Relaxed point defects in ScPtAl (Pnma)

Each is one defect in a periodic cell, named by the atoms that it adds and removes. Nearby atoms may have rearranged, and its site needn't be the most stable one. Unless it was free, the lattice is the bulk crystal's, which may come from another functional.

One Sc vacancy (Al16Pt16Sc15), relaxed in r2SCAN:
47
Lattice="-6.4533 0 7.5337 -6.4533 0 -7.5337 6.4533 -8.6191 0" pbc="T T T"
Pt -1.757 -5.346 -6.654
Sc -3.039 -3.247 -5.126
Pt -4.864 -1.119 -4.628
Al -0.904 -5.406 -4.27
Al -7.357 -1.058 -4.27
Al 0.947 -7.542 -3.452
Al -5.499 -3.261 -3.305
Pt -1.485 -7.542 -2.856
Pt -7.978 -3.23 -2.887
Pt -1.524 -3.234 -2.887
Sc -3.393 -5.426 -2.393
Sc -3.387 -1.072 -2.395
Sc -9.847 -1.038 -2.393
Sc -0.186 -5.395 -1.383
Sc -6.64 -1.069 -1.383
Sc -6.641 -5.424 -1.308
Pt -4.755 -7.542 -0.89
Pt 1.65 -7.542 -0.926
Pt -4.78 -3.242 -0.877
Al -8.74 -3.218 -0.474
Al -2.287 -3.247 -0.474
Al -2.281 -7.542 -0.445
Al 4.176 -7.542 -0.423
Al 2.243 -5.398 0.445
Al -4.211 -1.066 0.445
Al -4.213 -5.41 0.473
Al -10.667 -1.054 0.473
Pt -1.703 -5.383 0.883
Pt -8.157 -1.082 0.883
Pt -1.757 -1.118 0.88
Sc 0.18 -7.542 1.36
Sc 0.163 -3.25 1.367
Sc -6.29 -3.214 1.367
Sc -3.06 -7.542 2.412
Sc 3.496 -7.542 2.416
Sc -3.039 -3.218 2.407
Pt 1.551 -5.405 2.887
Pt -4.864 -5.345 2.905
Pt -4.903 -1.06 2.887
Al -0.951 -5.398 3.32
Al -7.404 -1.066 3.32
Al 0.961 -7.542 4.237
Al -5.499 -3.203 4.228
Pt -1.525 -7.542 4.679
Sc -3.387 -5.392 5.139
Sc -6.641 -1.041 6.226
Pt -4.78 -3.222 6.657

One Pt vacancy (Al16Pt15Sc16), relaxed in r2SCAN:
47
Lattice="-6.4533 0 7.5337 -6.4533 0 -7.5337 6.4533 -8.6191 0" pbc="T T T"
Pt -1.756 -5.396 -6.687
Sc 0.139 -7.542 -6.185
Sc -3.072 -3.208 -5.151
Pt -4.915 -1.067 -4.595
Al -0.992 -5.399 -4.267
Al -7.445 -1.065 -4.267
Al 0.959 -7.542 -3.296
Al -5.493 -3.249 -3.314
Pt -1.501 -7.542 -2.876
Pt -7.994 -3.228 -2.911
Pt -1.541 -3.236 -2.911
Sc -3.418 -5.4 -2.402
Sc -9.872 -1.064 -2.402
Sc -3.368 -1.116 -2.385
Sc -6.647 -5.401 -1.365
Sc -0.213 -5.352 -1.418
Sc -6.666 -1.112 -1.418
Pt -4.762 -7.542 -0.872
Pt -4.777 -3.248 -0.876
Al -2.242 -7.542 -0.466
Al 4.02 -7.542 -0.472
Al -8.723 -3.214 -0.468
Al -2.27 -3.25 -0.468
Al -4.181 -5.398 0.486
Al 2.215 -5.363 0.451
Al -10.634 -1.067 0.486
Al -4.238 -1.101 0.451
Pt -1.756 -1.068 0.847
Pt -1.654 -5.397 0.856
Pt -8.108 -1.067 0.856
Sc 0.156 -7.542 1.384
Sc -6.303 -3.266 1.372
Sc 0.15 -3.199 1.372
Sc -3.066 -7.542 2.41
Sc 3.386 -7.542 2.413
Sc -3.072 -3.256 2.383
Pt -4.915 -5.398 2.939
Pt 1.529 -5.392 2.873
Pt -4.924 -1.073 2.873
Al -0.97 -5.395 3.301
Al -7.423 -1.069 3.301
Al 0.928 -7.542 4.232
Al -5.493 -3.216 4.22
Pt -1.591 -7.542 4.659
Sc -3.368 -5.348 5.149
Sc -6.647 -1.063 6.168
Pt -4.777 -3.216 6.658

One Al vacancy (Al15Pt16Sc16), relaxed in r2SCAN:
47
Lattice="-6.4533 0 7.5337 -6.4533 0 -7.5337 6.4533 -8.6191 0" pbc="T T T"
Pt -1.718 -5.385 -6.64
Sc 0.162 -7.542 -5.97
Sc -3.069 -3.199 -5.129
Pt -4.917 -1.113 -4.659
Al -0.951 -5.327 -4.22
Al -7.404 -1.137 -4.22
Al -5.516 -3.267 -3.282
Pt -1.289 -7.542 -2.96
Pt -1.566 -3.196 -2.888
Sc -3.363 -5.447 -2.407
Sc -9.817 -1.017 -2.407
Sc -3.426 -1.035 -2.403
Sc -0.163 -5.406 -1.393
Sc -6.616 -1.058 -1.393
Sc -6.643 -5.423 -1.341
Pt 1.632 -7.542 -0.857
Pt -4.766 -3.265 -0.867
Pt -4.778 -7.542 -0.849
Al -2.216 -7.542 -0.522
Al -8.729 -3.232 -0.464
Al -2.276 -3.233 -0.464
Al 4.162 -7.542 -0.447
Al 2.259 -5.372 0.448
Al -4.195 -1.092 0.448
Al -4.182 -5.426 0.454
Al -10.635 -1.039 0.454
Pt -1.686 -5.393 0.857
Pt -8.139 -1.071 0.857
Pt -1.718 -1.079 0.894
Sc 0.176 -7.542 1.36
Sc -6.299 -3.224 1.355
Sc 0.154 -3.241 1.355
Sc -3.079 -7.542 2.398
Sc 3.459 -7.542 2.45
Sc -3.069 -3.266 2.404
Pt -4.917 -5.351 2.875
Pt 1.559 -5.391 2.885
Pt -4.894 -1.074 2.885
Al -0.955 -5.405 3.3
Al -7.409 -1.059 3.3
Al 0.957 -7.542 4.242
Al -5.516 -3.197 4.252
Pt -1.559 -7.542 4.644
Pt -1.566 -3.268 4.645
Sc -3.426 -5.43 5.131
Sc -6.643 -1.041 6.193
Pt -4.766 -3.199 6.666
